Relaxed point defects in Hg2ZnTe3 (Cc)

Each is one defect in a periodic cell, named by the atoms that it adds and removes. Nearby atoms may have rearranged, and its site needn't be the most stable one. Unless it was free, the lattice is the bulk crystal's, which may come from another functional.

One interstitial Si atom (Hg24SiTe36Zn12), relaxed in r2SCAN+rVV10 with the lattice free:
73
Lattice="-9.1231 -6.7673 -7.231 18.2256 -0.0039 14.4906 -5.3458 -0.0383 14.7403" pbc="T T T"
Zn -6.785 -5.926 -3.619
Te -6.545 -5.928 -0.93
Te -3.089 -3.472 -0.467
Hg -3.988 -6.253 0.447
Te -0.104 -3.633 2.66
Te -3.917 -5.664 3.116
Hg 2.581 -3.391 3.579
Zn -1.355 -5.722 3.69
Hg -5.232 -3.179 3.728
Hg -1.344 -1.37 3.722
Zn -9.127 -5.667 3.844
Te 6.526 -5.896 6.141
Te 6.654 -1.329 6.292
Te -1.422 -5.795 6.351
Te 2.425 -3.33 6.419
Te -9.27 -5.853 6.5
Te -5.411 -3.343 6.514
Te -1.28 -1.236 6.523
Hg 5.13 -3.66 7.077
Hg -6.555 -5.92 7.291
Zn 1.221 -1.153 7.347
Hg -2.761 -3.502 7.387
Hg 1.139 -5.623 7.481
Te 5.133 -3.526 9.923
Te 8.997 -1.038 9.866
Te -6.174 -5.531 10.005
Te 1.191 -1.029 10.006
Te 8.996 -5.762 10.05
Te -2.614 -3.643 10.197
Te 1.354 -5.714 10.258
Te 12.485 -3.538 10.266
Hg -7.382 -2.703 10.697
Zn 3.897 -5.609 10.909
Hg 7.774 -3.37 10.927
Zn -3.832 -5.869 10.997
Hg 3.808 -1.301 10.991
Hg 11.548 -0.836 11.027
Hg 0.04 -3.358 11.082
Hg -3.604 -1.209 11.108
Hg -8.392 -6.571 11.498
Si -8.938 -4.152 11.814
Te 3.844 -5.73 13.546
Te -4.117 -5.862 13.651
Te 7.75 -3.308 13.725
Te 4.015 -1.395 13.774
Te 11.707 -1.141 13.791
Te -0.092 -3.298 13.89
Te -3.988 -1.266 13.881
Hg -5.577 -3.568 14.478
Hg 10.449 -3.607 14.515
Zn 14.226 -1.033 14.514
Hg 6.463 -5.668 14.619
Hg -1.495 -5.606 14.646
Zn 6.505 -1.143 14.617
Zn -1.465 -1.206 14.725
Hg 2.596 -3.619 14.959
Te 14.268 -0.959 17.164
Te 6.491 -1.199 17.269
Te 6.624 -5.585 17.449
Te 10.358 -3.589 17.357
Te -1.482 -1.084 17.369
Te -1.251 -5.679 17.482
Te 2.276 -3.166 17.656
Zn 1.318 -5.524 18.238
Hg 4.952 -3.437 18.307
Hg 9.074 -1.304 18.362
Te 5.171 -3.327 21.178
Te 9.14 -1.192 21.185
Zn 11.72 -1.074 21.744
Hg 3.806 -5.636 21.976
Zn 3.797 -1.21 21.952
Hg 7.885 -3.529 22.209
Te 12.068 -0.515 24.312
